Relaxed structures from a DFT study of the hcp Ru(0001) / 4 atomic planes of hcp Ti(0001) / hcp Ru(0001) junction

They can include metastable forms and reference structures, such as a clean host or a free molecule. Learned potentials proposed many of the starting structures, and made any amorphous part.

The stack (Ru160Ti52), relaxed in r2SCAN under constraints:
212
Lattice="10.7396 0 0 -5.3698 9.3007 0 0 0 42" pbc="T T F"
Ru 0 1.55 6.5
Ru 2.685 1.55 6.5
Ru 5.37 1.55 6.5
Ru 8.055 1.55 6.5
Ru -1.342 3.875 6.5
Ru 1.342 3.875 6.5
Ru 4.027 3.875 6.5
Ru 6.712 3.875 6.5
Ru -2.685 6.2 6.5
Ru 0 6.2 6.5
Ru 2.685 6.2 6.5
Ru 5.37 6.2 6.5
Ru -4.027 8.526 6.5
Ru -1.342 8.526 6.5
Ru 1.342 8.526 6.5
Ru 4.027 8.526 6.5
Ru 0 0 8.639
Ru 2.685 0 8.639
Ru 5.37 0 8.639
Ru 8.055 0 8.639
Ru -1.342 2.325 8.639
Ru 1.342 2.325 8.639
Ru 4.027 2.325 8.639
Ru 6.712 2.325 8.639
Ru -2.685 4.65 8.639
Ru 0 4.65 8.639
Ru 2.685 4.65 8.639
Ru 5.37 4.65 8.639
Ru -4.027 6.976 8.639
Ru -1.342 6.976 8.639
Ru 1.342 6.976 8.639
Ru 4.027 6.976 8.639
Ru 5.368 1.55 10.782
Ru -0.008 1.558 10.779
Ru 2.677 1.556 10.784
Ru 8.055 1.552 10.782
Ru -1.334 3.877 10.785
Ru 1.342 3.876 10.78
Ru 4.025 3.864 10.779
Ru 6.718 3.87 10.777
Ru -2.676 6.202 10.763
Ru 0.012 6.204 10.778
Ru 2.685 6.192 10.784
Ru 5.367 6.19 10.765
Ru -4.035 8.531 10.763
Ru -1.342 8.534 10.775
Ru 1.343 8.525 10.782
Ru 4.02 8.521 10.777
Ru 2.667 0.005 12.885
Ru 5.367 0 12.903
Ru 10.72 0.01 12.88
Ru -1.347 2.345 12.917
Ru 1.326 2.328 12.921
Ru 4.014 2.31 12.915
Ru 6.712 2.327 12.906
Ru 2.694 4.637 12.923
Ru 5.372 4.627 12.883
Ru -2.671 4.662 12.887
Ru 0.01 4.667 12.918
Ru -4.026 6.974 12.864
Ru -1.322 6.99 12.876
Ru 1.365 6.973 12.915
Ru 4.035 6.958 12.889
Ru 2.688 9.299 12.905
Ru 5.442 6.125 15.016
Ru -2.654 6.29 14.993
Ru -4.126 8.493 15
Ru -0.064 1.543 15.098
Ru 2.615 1.529 15.101
Ru 5.392 1.539 15.089
Ru 8.034 1.532 15.077
Ru 4.057 3.823 15.088
Ru -1.328 3.943 15.107
Ru 1.34 3.881 15.058
Ru 6.779 3.865 15.071
Ru 2.734 6.16 15.102
Ru 0.028 6.263 15.088
Ru 3.99 8.477 15.072
Ru -1.376 8.584 15.064
Ru 1.338 8.556 15.082
Ti 9.651 0.148 17.239
Ti 3.874 1.582 17.204
Ti 0.963 2.275 17.215
Ti 8.764 2.866 17.211
Ti 5.772 3.721 17.23
Ti 2.922 4.432 17.211
Ti 0.068 5.038 17.216
Ti -2.867 5.663 17.224
Ti 4.915 6.66 17.225
Ti 2.065 7.286 17.205
Ti -0.729 7.879 17.234
Ti -3.476 8.744 17.221
Ti 6.695 0.822 17.29
Ti 0.503 0.569 19.512
Ti 2.569 2.727 19.506
Ti -0.336 3.434 19.515
Ti 7.528 4.11 19.537
Ti 4.624 4.887 19.513
Ti 1.726 5.594 19.507
Ti -1.173 6.297 19.512
Ti -4.053 7.019 19.483
Ti 3.755 7.744 19.542
Ti -1.954 9.198 19.536
Ti 8.359 1.279 19.564
Ti 5.454 2.028 19.559
Ti 0.889 8.444 19.557
Ti 9.629 0.089 21.834
Ti 5.852 3.722 21.825
Ti -2.815 5.808 21.804
Ti 5.021 6.554 21.809
Ti -0.773 7.94 21.822
Ti -3.615 8.692 21.803
Ti 6.689 0.818 21.882
Ti 3.811 1.537 21.853
Ti 0.914 2.24 21.851
Ti 8.754 2.95 21.854
Ti 2.975 4.404 21.86
Ti 0.073 5.109 21.855
Ti 2.134 7.267 21.851
Ti 8.461 1.173 24.145
Ti 5.486 2.18 24.141
Ti -0.267 3.398 24.149
Ti 7.606 4.131 24.126
Ti -4.054 7.024 24.075
Ti 3.714 7.673 24.136
Ti 0.745 8.409 24.139
Ti -1.983 9.244 24.129
Ti 0.589 0.535 24.154
Ti 2.571 2.787 24.152
Ti 4.62 4.957 24.162
Ti 1.68 5.566 24.152
Ti -1.223 6.248 24.158
Ru 2.688 1.515 26.268
Ru -0.021 1.617 26.26
Ru 4.042 3.824 26.268
Ru -1.356 3.947 26.273
Ru 1.369 3.897 26.307
Ru 6.678 3.892 26.297
Ru -2.682 6.233 26.284
Ru 0.089 6.242 26.257
Ru 2.779 6.218 26.279
Ru 5.424 6.234 26.276
Ru -3.989 8.521 26.288
Ru -1.288 8.491 26.295
Ru 1.478 8.566 26.347
Ru 4.105 8.599 26.297
Ru 5.381 1.467 26.359
Ru 8.024 1.634 26.382
Ru 1.352 0.799 28.45
Ru 0.021 3.135 28.448
Ru 2.704 3.104 28.444
Ru 1.388 5.445 28.442
Ru -1.3 5.46 28.449
Ru 4.039 0.781 28.483
Ru 6.742 0.789 28.501
Ru 9.424 0.808 28.48
Ru 5.386 3.104 28.479
Ru 8.082 3.141 28.49
Ru 4.064 5.423 28.45
Ru 6.741 5.439 28.461
Ru -2.652 7.769 28.46
Ru 0.05 7.765 28.475
Ru 2.737 7.758 28.483
Ru 5.399 7.768 28.46
Ru 0.033 1.578 30.581
Ru 2.706 1.565 30.585
Ru 5.392 1.565 30.601
Ru 8.088 1.576 30.603
Ru -1.308 3.906 30.587
Ru 1.374 3.894 30.586
Ru 4.05 3.89 30.581
Ru 6.736 3.898 30.59
Ru -2.652 6.219 30.584
Ru 0.037 6.214 30.58
Ru 2.725 6.211 30.586
Ru 5.401 6.217 30.583
Ru -3.997 8.546 30.583
Ru -1.311 8.536 30.587
Ru 1.381 8.536 30.6
Ru 4.067 8.546 30.589
Ru 1.374 0.793 32.726
Ru 4.059 0.793 32.726
Ru 6.744 0.793 32.726
Ru 9.429 0.793 32.726
Ru 0.032 3.118 32.726
Ru 2.717 3.118 32.726
Ru 5.401 3.118 32.726
Ru 8.086 3.118 32.726
Ru -1.311 5.443 32.726
Ru 1.374 5.443 32.726
Ru 4.059 5.443 32.726
Ru 6.744 5.443 32.726
Ru -2.653 7.769 32.726
Ru 0.032 7.769 32.726
Ru 2.717 7.769 32.726
Ru 5.401 7.769 32.726
Ru 0.032 1.568 34.865
Ru 2.717 1.568 34.865
Ru 5.401 1.568 34.865
Ru 8.086 1.568 34.865
Ru -1.311 3.893 34.865
Ru 1.374 3.893 34.865
Ru 4.059 3.893 34.865
Ru 6.744 3.893 34.865
Ru -2.653 6.218 34.865
Ru 0.032 6.218 34.865
Ru 2.717 6.218 34.865
Ru 5.401 6.218 34.865
Ru -3.996 8.544 34.865
Ru -1.311 8.544 34.865
Ru 1.374 8.544 34.865
Ru 4.059 8.544 34.865

The stack (Ru160Ti52), relaxed in r2SCAN under constraints:
212
Lattice="10.7396 0 0 -5.3698 9.3007 0 0 0 42" pbc="T T F"
Ru 0 1.55 6.5
Ru 2.685 1.55 6.5
Ru 5.37 1.55 6.5
Ru 8.055 1.55 6.5
Ru -1.342 3.875 6.5
Ru 1.342 3.875 6.5
Ru 4.027 3.875 6.5
Ru 6.712 3.875 6.5
Ru -2.685 6.2 6.5
Ru 0 6.2 6.5
Ru 2.685 6.2 6.5
Ru 5.37 6.2 6.5
Ru -4.027 8.526 6.5
Ru -1.342 8.526 6.5
Ru 1.342 8.526 6.5
Ru 4.027 8.526 6.5
Ru 0 0 8.639
Ru 2.685 0 8.639
Ru 5.37 0 8.639
Ru 8.055 0 8.639
Ru -1.342 2.325 8.639
Ru 1.342 2.325 8.639
Ru 4.027 2.325 8.639
Ru 6.712 2.325 8.639
Ru -2.685 4.65 8.639
Ru 0 4.65 8.639
Ru 2.685 4.65 8.639
Ru 5.37 4.65 8.639
Ru -4.027 6.976 8.639
Ru -1.342 6.976 8.639
Ru 1.342 6.976 8.639
Ru 4.027 6.976 8.639
Ru 8.052 1.548 10.784
Ru -0.01 1.557 10.77
Ru 2.679 1.562 10.772
Ru 5.369 1.551 10.784
Ru -1.345 3.877 10.785
Ru 1.335 3.88 10.782
Ru 4.026 3.872 10.785
Ru 6.714 3.874 10.784
Ru -2.671 6.197 10.773
Ru 0.007 6.202 10.782
Ru 2.683 6.19 10.782
Ru 5.368 6.188 10.771
Ru -4.027 8.524 10.75
Ru -1.33 8.529 10.771
Ru 1.344 8.524 10.785
Ru 4.018 8.512 10.771
Ru 2.698 0.016 12.852
Ru 10.72 0 12.851
Ru 1.319 2.33 12.89
Ru 4.01 2.321 12.908
Ru 6.712 2.324 12.912
Ru 9.39 2.334 12.91
Ru 2.678 4.633 12.924
Ru 5.364 4.64 12.914
Ru -2.68 4.667 12.909
Ru -0.01 4.662 12.925
Ru -4.017 6.957 12.854
Ru -1.326 6.992 12.893
Ru 1.359 6.975 12.925
Ru 4.034 6.951 12.891
Ru 0.013 9.299 12.914
Ru 2.697 9.285 12.907
Ru -4.027 8.528 14.868
Ru -0.085 1.478 15.074
Ru 8.021 1.529 15.074
Ru 2.598 1.551 15.078
Ru 5.368 1.581 15.07
Ru 4.026 3.84 15.129
Ru -1.375 3.888 15.122
Ru 1.285 3.867 15.073
Ru 6.735 3.855 15.074
Ru 0.021 6.245 15.068
Ru 2.715 6.152 15.069
Ru 5.468 6.168 15.087
Ru -2.641 6.274 15.088
Ru 4.069 8.445 15.078
Ru 1.373 8.533 15.124
Ru -1.361 8.623 15.087
Ti 6.229 0.617 17.244
Ti 0.615 2.138 17.227
Ti 8.392 2.733 17.242
Ti 5.487 3.536 17.247
Ti 2.588 4.224 17.199
Ti -0.314 4.901 17.198
Ti 4.512 6.399 17.234
Ti 1.716 7.071 17.202
Ti -1.132 7.655 17.235
Ti -4.043 8.476 17.167
Ti 3.721 9.289 17.25
Ti 3.498 1.371 17.25
Ti 7.507 5.526 17.251
Ti 0.086 0.374 19.499
Ti 2.172 2.539 19.535
Ti -0.737 3.235 19.514
Ti 4.223 4.681 19.527
Ti 1.329 5.395 19.474
Ti -1.564 6.091 19.546
Ti 6.295 6.809 19.54
Ti 3.383 7.53 19.548
Ti 0.511 8.258 19.527
Ti -2.395 8.981 19.513
Ti 7.908 1.102 19.562
Ti 5.056 1.822 19.558
Ti 7.138 3.951 19.567
Ti 3.395 1.324 21.843
Ti 0.477 2.054 21.806
Ti 5.444 3.464 21.836
Ti 2.564 4.185 21.814
Ti -0.289 4.902 21.811
Ti 1.736 7.047 21.845
Ti -1.137 7.775 21.824
Ti -4.048 8.501 21.83
Ti 3.811 9.213 21.828
Ti 6.286 0.61 21.898
Ti 8.354 2.771 21.86
Ti -3.21 5.631 21.874
Ti 4.643 6.325 21.859
Ti 0.106 0.48 24.125
Ti 2.129 2.471 24.12
Ti -0.778 3.263 24.131
Ti 6.998 3.865 24.145
Ti 4.125 4.638 24.12
Ti 1.393 5.383 24.13
Ti -1.472 6.009 24.123
Ti 3.381 7.644 24.137
Ti -2.264 8.906 24.138
Ti 7.928 1.097 24.173
Ti 5.027 1.778 24.174
Ti 6.294 6.845 24.203
Ti 0.533 8.228 24.17
Ru 3.586 2.132 26.243
Ru 0.871 6.745 26.248
Ru 0.884 2.117 26.298
Ru 6.332 2.107 26.298
Ru 8.993 2.086 26.251
Ru -0.405 4.447 26.297
Ru 2.247 4.392 26.302
Ru 5.012 4.418 26.295
Ru 7.703 4.494 26.302
Ru 3.604 6.652 26.282
Ru -1.824 6.831 26.298
Ru 2.226 9.033 26.305
Ru 4.889 8.997 26.281
Ru -3.222 9.103 26.287
Ru -0.469 9.124 26.302
Ru 6.272 6.739 26.501
Ru 4.939 1.339 28.449
Ru 7.626 1.311 28.446
Ru 0.888 8.298 28.447
Ru -0.444 1.304 28.462
Ru 2.251 1.331 28.458
Ru -1.773 3.638 28.463
Ru 0.903 3.648 28.46
Ru 6.296 3.642 28.482
Ru 3.605 3.65 28.464
Ru -3.104 5.972 28.521
Ru -0.451 5.988 28.466
Ru 2.232 5.974 28.457
Ru 4.916 5.955 28.519
Ru -4.477 8.314 28.516
Ru -1.788 8.322 28.482
Ru 3.572 8.28 28.477
Ru 0.902 2.097 30.588
Ru 3.59 2.099 30.587
Ru 6.281 2.091 30.59
Ru 8.961 2.094 30.587
Ru -0.435 4.423 30.588
Ru 2.247 4.42 30.588
Ru 4.936 4.409 30.6
Ru 7.626 4.413 30.603
Ru 0.902 6.748 30.586
Ru 3.576 6.743 30.6
Ru 6.273 6.747 30.621
Ru -1.772 6.76 30.602
Ru -3.122 9.084 30.601
Ru -0.437 9.082 30.59
Ru 2.239 9.07 30.59
Ru 4.917 9.074 30.598
Ru -0.439 1.32 32.733
Ru 2.246 1.32 32.733
Ru 4.931 1.32 32.733
Ru 7.616 1.32 32.733
Ru -1.781 3.645 32.733
Ru 0.904 3.645 32.733
Ru 3.589 3.645 32.733
Ru 6.273 3.645 32.733
Ru -3.124 5.97 32.733
Ru -0.439 5.97 32.733
Ru 2.246 5.97 32.733
Ru 4.931 5.97 32.733
Ru -4.466 8.296 32.733
Ru -1.781 8.296 32.733
Ru 0.904 8.296 32.733
Ru 3.589 8.296 32.733
Ru 0.904 2.095 34.872
Ru 3.589 2.095 34.872
Ru 6.273 2.095 34.872
Ru 8.958 2.095 34.872
Ru -0.439 4.42 34.872
Ru 2.246 4.42 34.872
Ru 4.931 4.42 34.872
Ru 7.616 4.42 34.872
Ru -1.781 6.745 34.872
Ru 0.904 6.745 34.872
Ru 3.589 6.745 34.872
Ru 6.273 6.745 34.872
Ru -3.124 9.071 34.872
Ru -0.439 9.071 34.872
Ru 2.246 9.071 34.872
Ru 4.931 9.071 34.872

The stack (Ru160Ti52), relaxed in r2SCAN under constraints:
212
Lattice="10.7396 0 0 -5.3698 9.3007 0 0 0 42" pbc="T T F"
Ru 0 1.55 6.5
Ru 2.685 1.55 6.5
Ru 5.37 1.55 6.5
Ru 8.055 1.55 6.5
Ru -1.342 3.875 6.5
Ru 1.342 3.875 6.5
Ru 4.027 3.875 6.5
Ru 6.712 3.875 6.5
Ru -2.685 6.2 6.5
Ru 0 6.2 6.5
Ru 2.685 6.2 6.5
Ru 5.37 6.2 6.5
Ru -4.027 8.526 6.5
Ru -1.342 8.526 6.5
Ru 1.342 8.526 6.5
Ru 4.027 8.526 6.5
Ru 0 0 8.639
Ru 2.685 0 8.639
Ru 5.37 0 8.639
Ru 8.055 0 8.639
Ru -1.342 2.325 8.639
Ru 1.342 2.325 8.639
Ru 4.027 2.325 8.639
Ru 6.712 2.325 8.639
Ru -2.685 4.65 8.639
Ru 0 4.65 8.639
Ru 2.685 4.65 8.639
Ru 5.37 4.65 8.639
Ru -4.027 6.976 8.639
Ru -1.342 6.976 8.639
Ru 1.342 6.976 8.639
Ru 4.027 6.976 8.639
Ru -0.001 1.549 10.752
Ru 5.373 1.549 10.787
Ru 8.046 1.538 10.771
Ru 2.699 1.552 10.77
Ru -1.352 3.886 10.77
Ru 1.337 3.887 10.773
Ru 4.028 3.877 10.787
Ru 6.708 3.874 10.787
Ru -2.686 6.204 10.787
Ru -0.007 6.205 10.783
Ru 2.682 6.196 10.787
Ru 5.372 6.198 10.787
Ru -4.014 8.523 10.771
Ru -1.334 8.527 10.782
Ru 1.34 8.516 10.783
Ru 4.022 8.512 10.77
Ru 9.377 2.329 12.85
Ru 2.698 0.014 12.89
Ru 5.387 0 12.92
Ru 1.355 2.34 12.852
Ru 4.038 2.322 12.913
Ru 6.725 2.31 12.91
Ru 2.665 4.646 12.913
Ru 5.37 4.65 12.921
Ru -2.688 4.659 12.912
Ru -0.019 4.651 12.891
Ru -4.02 6.992 12.911
Ru -1.35 6.987 12.921
Ru 1.338 6.959 12.922
Ru 4.021 6.966 12.913
Ru 2.694 9.281 12.89
Ru 5.379 9.28 12.851
Ru -0.005 1.549 14.871
Ru 8.086 1.472 15.077
Ru 2.663 1.647 15.077
Ru 5.39 1.562 15.126
Ru -1.424 3.807 15.083
Ru 6.674 3.848 15.067
Ru 1.256 3.876 15.088
Ru 4.027 3.911 15.068
Ru -2.709 6.211 15.126
Ru -0.049 6.196 15.07
Ru 2.687 6.17 15.135
Ru 5.405 6.179 15.068
Ru 1.369 8.479 15.072
Ru 4.124 8.49 15.078
Ru -3.98 8.597 15.081
Ru -1.319 8.567 15.068
Ti 5.835 0.123 17.197
Ti 2.972 0.744 17.226
Ti 0.023 1.539 17.171
Ti 4.974 2.969 17.25
Ti -0.772 4.501 17.231
Ti 7.041 5.126 17.243
Ti 1.237 6.512 17.198
Ti -1.665 7.298 17.191
Ti 3.205 8.69 17.231
Ti 7.838 2.368 17.261
Ti 2.184 3.666 17.257
Ti 4.128 5.839 17.251
Ti 6.126 7.9 17.253
Ti 1.267 0.362 19.5
Ti 9.101 1.057 19.511
Ti 6.217 1.76 19.527
Ti 3.317 2.497 19.547
Ti 0.418 3.22 19.518
Ti 5.382 4.659 19.506
Ti -0.408 6.096 19.541
Ti -3.276 6.795 19.517
Ti -1.201 8.942 19.531
Ti 8.265 3.935 19.554
Ti 2.479 5.368 19.558
Ti 4.545 7.501 19.55
Ti 1.641 8.196 19.55
Ti 2.918 0.806 21.811
Ti 0.013 1.544 21.817
Ti 4.983 2.965 21.827
Ti -0.825 4.41 21.825
Ti 7.023 5.132 21.849
Ti -1.661 7.263 21.816
Ti -4.516 8.014 21.807
Ti 3.32 8.71 21.824
Ti 5.791 0.108 21.85
Ti 7.862 2.249 21.882
Ti 2.071 3.683 21.86
Ti 4.143 5.835 21.872
Ti 1.241 6.549 21.869
Ti 1.27 0.411 24.126
Ti 3.297 2.393 24.119
Ti 0.296 3.261 24.138
Ti 5.396 4.512 24.137
Ti -0.486 6.146 24.125
Ti -3.35 6.782 24.129
Ti 4.662 7.539 24.121
Ti 1.768 8.3 24.142
Ti -1.19 8.892 24.134
Ti 9.115 1.086 24.164
Ti 6.216 1.758 24.166
Ti 8.243 3.932 24.167
Ti 2.488 5.355 24.205
Ru -0.192 0.675 26.237
Ru 5.152 0.725 26.247
Ru -2.845 5.371 26.247
Ru 2.523 0.688 26.297
Ru 7.811 0.702 26.297
Ru -1.503 2.988 26.3
Ru 1.253 2.997 26.286
Ru 3.885 3.106 26.288
Ru 6.546 3.08 26.3
Ru -0.148 5.28 26.29
Ru 5.162 5.458 26.296
Ru 1.072 7.613 26.292
Ru -4.216 7.716 26.296
Ru -1.562 7.665 26.3
Ru 3.749 7.682 26.287
Ru 2.495 5.357 26.505
Ru 6.516 1.495 28.446
Ru 9.202 1.466 28.445
Ru 7.883 3.809 28.445
Ru 1.148 1.471 28.456
Ru 3.845 1.499 28.462
Ru -0.181 3.783 28.478
Ru 2.506 3.788 28.518
Ru 5.199 3.824 28.479
Ru -1.518 6.118 28.464
Ru 1.134 6.133 28.519
Ru 6.537 6.133 28.459
Ru 3.852 6.15 28.518
Ru -2.874 8.458 28.459
Ru -0.195 8.467 28.459
Ru 2.474 8.464 28.479
Ru 5.163 8.454 28.462
Ru -0.191 0.704 30.585
Ru 2.498 0.705 30.587
Ru 5.18 0.709 30.585
Ru 7.858 0.712 30.588
Ru -1.533 3.022 30.588
Ru 1.151 3.019 30.599
Ru 3.853 3.029 30.598
Ru 6.531 3.034 30.589
Ru -0.198 5.344 30.599
Ru -2.871 5.356 30.585
Ru 2.496 5.356 30.62
Ru 5.193 5.36 30.6
Ru -4.217 7.684 30.586
Ru -1.534 7.68 30.587
Ru 1.144 7.69 30.601
Ru 3.832 7.695 30.599
Ru 1.153 1.481 32.731
Ru 3.838 1.481 32.731
Ru 6.523 1.481 32.731
Ru 9.208 1.481 32.731
Ru -0.189 3.806 32.731
Ru 2.496 3.806 32.731
Ru 5.181 3.806 32.731
Ru 7.866 3.806 32.731
Ru -1.532 6.131 32.731
Ru 1.153 6.131 32.731
Ru 3.838 6.131 32.731
Ru 6.523 6.131 32.731
Ru -2.874 8.457 32.731
Ru -0.189 8.457 32.731
Ru 2.496 8.457 32.731
Ru 5.181 8.457 32.731
Ru -0.189 0.706 34.87
Ru 2.496 0.706 34.87
Ru 5.181 0.706 34.87
Ru 7.866 0.706 34.87
Ru -1.532 3.031 34.87
Ru 1.153 3.031 34.87
Ru 3.838 3.031 34.87
Ru 6.523 3.031 34.87
Ru -2.874 5.356 34.87
Ru -0.189 5.356 34.87
Ru 2.496 5.356 34.87
Ru 5.181 5.356 34.87
Ru -4.216 7.682 34.87
Ru -1.532 7.682 34.87
Ru 1.153 7.682 34.87
Ru 3.838 7.682 34.87

One of the parted halves (Ru80Ti52), relaxed in r2SCAN with the first 32 atoms held:
132
Lattice="10.7396 0 0 -5.3698 9.3007 0 0 0 42" pbc="T T F"
Ru 0 1.55 6.5
Ru 2.685 1.55 6.5
Ru 5.37 1.55 6.5
Ru 8.055 1.55 6.5
Ru -1.342 3.875 6.5
Ru 1.342 3.875 6.5
Ru 4.027 3.875 6.5
Ru 6.712 3.875 6.5
Ru -2.685 6.2 6.5
Ru 0 6.2 6.5
Ru 2.685 6.2 6.5
Ru 5.37 6.2 6.5
Ru -4.027 8.526 6.5
Ru -1.342 8.526 6.5
Ru 1.342 8.526 6.5
Ru 4.027 8.526 6.5
Ru 0 0 8.639
Ru 2.685 0 8.639
Ru 5.37 0 8.639
Ru 8.055 0 8.639
Ru -1.342 2.325 8.639
Ru 1.342 2.325 8.639
Ru 4.027 2.325 8.639
Ru 6.712 2.325 8.639
Ru -2.685 4.65 8.639
Ru 0 4.65 8.639
Ru 2.685 4.65 8.639
Ru 5.37 4.65 8.639
Ru -4.027 6.976 8.639
Ru -1.342 6.976 8.639
Ru 1.342 6.976 8.639
Ru 4.027 6.976 8.639
Ru 8.052 1.549 10.783
Ru -0.01 1.559 10.77
Ru 2.678 1.563 10.771
Ru 5.369 1.552 10.784
Ru -1.344 3.878 10.785
Ru 1.335 3.881 10.782
Ru 4.025 3.873 10.785
Ru 6.714 3.874 10.783
Ru -2.671 6.198 10.771
Ru 0.008 6.203 10.782
Ru 2.684 6.192 10.782
Ru 5.367 6.187 10.77
Ru -4.028 8.525 10.75
Ru -1.33 8.53 10.77
Ru 1.345 8.525 10.784
Ru 4.018 8.513 10.772
Ru 2.696 0.017 12.851
Ru 5.383 0.001 12.91
Ru 10.72 0.001 12.851
Ru -1.349 2.336 12.911
Ru 1.319 2.333 12.891
Ru 4.009 2.323 12.906
Ru 6.712 2.325 12.911
Ru 2.678 4.636 12.925
Ru 5.364 4.639 12.912
Ru -2.678 4.667 12.907
Ru -0.008 4.665 12.923
Ru -4.017 6.957 12.85
Ru -1.324 6.993 12.891
Ru 1.359 6.978 12.924
Ru 4.035 6.952 12.892
Ru 2.698 9.287 12.907
Ru -4.029 8.524 14.867
Ru -0.082 1.483 15.075
Ru 2.595 1.549 15.074
Ru 8.024 1.533 15.068
Ru 5.368 1.583 15.072
Ru 4.022 3.842 15.126
Ru -1.372 3.893 15.123
Ru 1.288 3.871 15.073
Ru 6.739 3.857 15.071
Ru 0.022 6.25 15.072
Ru 2.713 6.159 15.07
Ru 5.467 6.164 15.078
Ru -2.639 6.274 15.075
Ru 1.371 8.542 15.122
Ru 4.068 8.451 15.077
Ru -1.361 8.626 15.072
Ti 9.097 0.026 17.245
Ti 6.236 0.655 17.243
Ti 3.507 1.42 17.245
Ti 0.616 2.177 17.23
Ti 8.393 2.77 17.241
Ti 5.48 3.585 17.24
Ti 2.588 4.27 17.204
Ti -0.311 4.93 17.206
Ti 7.502 5.566 17.246
Ti 4.511 6.448 17.229
Ti 1.713 7.108 17.203
Ti -1.135 7.685 17.231
Ti -4.039 8.543 17.164
Ti 0.08 0.418 19.486
Ti 7.917 1.141 19.542
Ti 5.058 1.88 19.542
Ti 2.171 2.582 19.522
Ti -0.734 3.28 19.509
Ti 7.131 3.985 19.541
Ti 4.228 4.725 19.508
Ti 1.331 5.437 19.474
Ti -1.559 6.136 19.524
Ti 6.3 6.858 19.486
Ti 3.381 7.588 19.522
Ti 0.5 8.302 19.508
Ti -2.387 9.028 19.486
Ti -4.036 8.527 21.847
Ti 6.295 0.659 21.9
Ti 3.397 1.372 21.891
Ti 0.499 2.083 21.871
Ti 8.354 2.814 21.902
Ti 5.458 3.52 21.895
Ti 2.575 4.246 21.878
Ti -0.316 4.946 21.877
Ti -3.219 5.672 21.891
Ti 4.649 6.386 21.873
Ti 1.738 7.1 21.879
Ti -1.147 7.829 21.87
Ti 3.814 9.252 21.889
Ti 0.107 0.413 24.006
Ti 7.944 1.135 24.031
Ti 5.05 1.853 24.027
Ti 2.152 2.577 24.01
Ti -0.719 3.278 24.017
Ti 7.111 4.001 24.029
Ti 4.224 4.726 24.014
Ti 1.33 5.428 24.017
Ti -1.55 6.149 24.005
Ti 6.289 6.876 24.014
Ti 3.394 7.57 24.009
Ti 0.497 8.285 24.018
Ti -2.396 8.998 24.008

One of the parted halves (Ru80Ti52, net moment 14.6 μB), relaxed in r2SCAN with the first 32 atoms held:
132
Lattice="10.7396 0 0 -5.3698 9.3007 0 0 0 42" pbc="T T F"
Ru 0 1.55 6.5
Ru 2.685 1.55 6.5
Ru 5.37 1.55 6.5
Ru 8.055 1.55 6.5
Ru -1.342 3.875 6.5
Ru 1.342 3.875 6.5
Ru 4.027 3.875 6.5
Ru 6.712 3.875 6.5
Ru -2.685 6.2 6.5
Ru 0 6.2 6.5
Ru 2.685 6.2 6.5
Ru 5.37 6.2 6.5
Ru -4.027 8.526 6.5
Ru -1.342 8.526 6.5
Ru 1.342 8.526 6.5
Ru 4.027 8.526 6.5
Ru 0 0 8.639
Ru 2.685 0 8.639
Ru 5.37 0 8.639
Ru 8.055 0 8.639
Ru -1.342 2.325 8.639
Ru 1.342 2.325 8.639
Ru 4.027 2.325 8.639
Ru 6.712 2.325 8.639
Ru -2.685 4.65 8.639
Ru 0 4.65 8.639
Ru 2.685 4.65 8.639
Ru 5.37 4.65 8.639
Ru -4.027 6.976 8.639
Ru -1.342 6.976 8.639
Ru 1.342 6.976 8.639
Ru 4.027 6.976 8.639
Ru 8.051 1.548 10.783
Ru -0.011 1.558 10.769
Ru 2.679 1.563 10.771
Ru 5.369 1.552 10.784
Ru -1.345 3.878 10.785
Ru 1.334 3.88 10.782
Ru 4.025 3.873 10.784
Ru 6.714 3.874 10.783
Ru -2.671 6.198 10.774
Ru 0.007 6.203 10.781
Ru 2.683 6.191 10.782
Ru 5.367 6.188 10.771
Ru -4.027 8.525 10.751
Ru -1.33 8.529 10.771
Ru 1.344 8.524 10.785
Ru 4.018 8.513 10.77
Ru 2.697 0.017 12.852
Ru 5.383 0 12.912
Ru 10.72 0 12.85
Ru 1.319 2.331 12.89
Ru 4.009 2.322 12.907
Ru 6.712 2.325 12.911
Ru 9.388 2.335 12.909
Ru 2.676 4.634 12.923
Ru 5.363 4.64 12.912
Ru -2.68 4.668 12.909
Ru -0.011 4.662 12.925
Ru -4.017 6.96 12.854
Ru -1.326 6.993 12.894
Ru 1.358 6.975 12.924
Ru 4.033 6.951 12.891
Ru 2.697 9.286 12.905
Ru -4.027 8.533 14.871
Ru -0.088 1.481 15.069
Ru 8.02 1.528 15.072
Ru 2.6 1.555 15.074
Ru 5.367 1.584 15.07
Ru 4.026 3.843 15.125
Ru -1.377 3.889 15.121
Ru 1.284 3.868 15.075
Ru 6.733 3.858 15.07
Ru 0.018 6.243 15.069
Ru 2.711 6.153 15.071
Ru 5.466 6.168 15.075
Ru -2.645 6.277 15.082
Ru 4.068 8.447 15.07
Ru 1.372 8.533 15.12
Ru -1.359 8.625 15.078
Ti 6.219 0.607 17.239
Ti 0.612 2.128 17.231
Ti 8.388 2.728 17.242
Ti 2.583 4.218 17.204
Ti -0.315 4.888 17.207
Ti 7.499 5.511 17.245
Ti 4.5 6.392 17.229
Ti 1.702 7.063 17.204
Ti -1.147 7.639 17.229
Ti -4.056 8.46 17.172
Ti 3.716 9.285 17.247
Ti 3.489 1.355 17.252
Ti 5.474 3.526 17.251
Ti 0.076 0.372 19.483
Ti 7.903 1.091 19.54
Ti 5.048 1.828 19.541
Ti 2.162 2.533 19.525
Ti -0.741 3.228 19.505
Ti 7.124 3.933 19.541
Ti 4.219 4.675 19.511
Ti 1.324 5.385 19.473
Ti -1.566 6.086 19.521
Ti 6.286 6.801 19.487
Ti 3.375 7.538 19.52
Ti 0.49 8.251 19.505
Ti -2.392 8.97 19.485
Ti 6.289 0.61 21.912
Ti 3.387 1.319 21.901
Ti 0.49 2.039 21.889
Ti 8.346 2.765 21.912
Ti 5.449 3.472 21.913
Ti 2.572 4.193 21.892
Ti -0.327 4.893 21.889
Ti -3.225 5.627 21.9
Ti 4.637 6.329 21.89
Ti 1.729 7.055 21.89
Ti -1.149 7.777 21.889
Ti -4.046 8.479 21.863
Ti 3.81 9.202 21.898
Ti 0.1 0.369 24.06
Ti 7.941 1.087 24.079
Ti 5.039 1.8 24.078
Ti 2.151 2.525 24.063
Ti -0.733 3.231 24.073
Ti 7.107 3.956 24.079
Ti 4.216 4.675 24.075
Ti 1.325 5.381 24.058
Ti -1.559 6.095 24.06
Ti 6.278 6.824 24.064
Ti 3.386 7.526 24.061
Ti 0.493 8.24 24.073
Ti -2.402 8.947 24.061
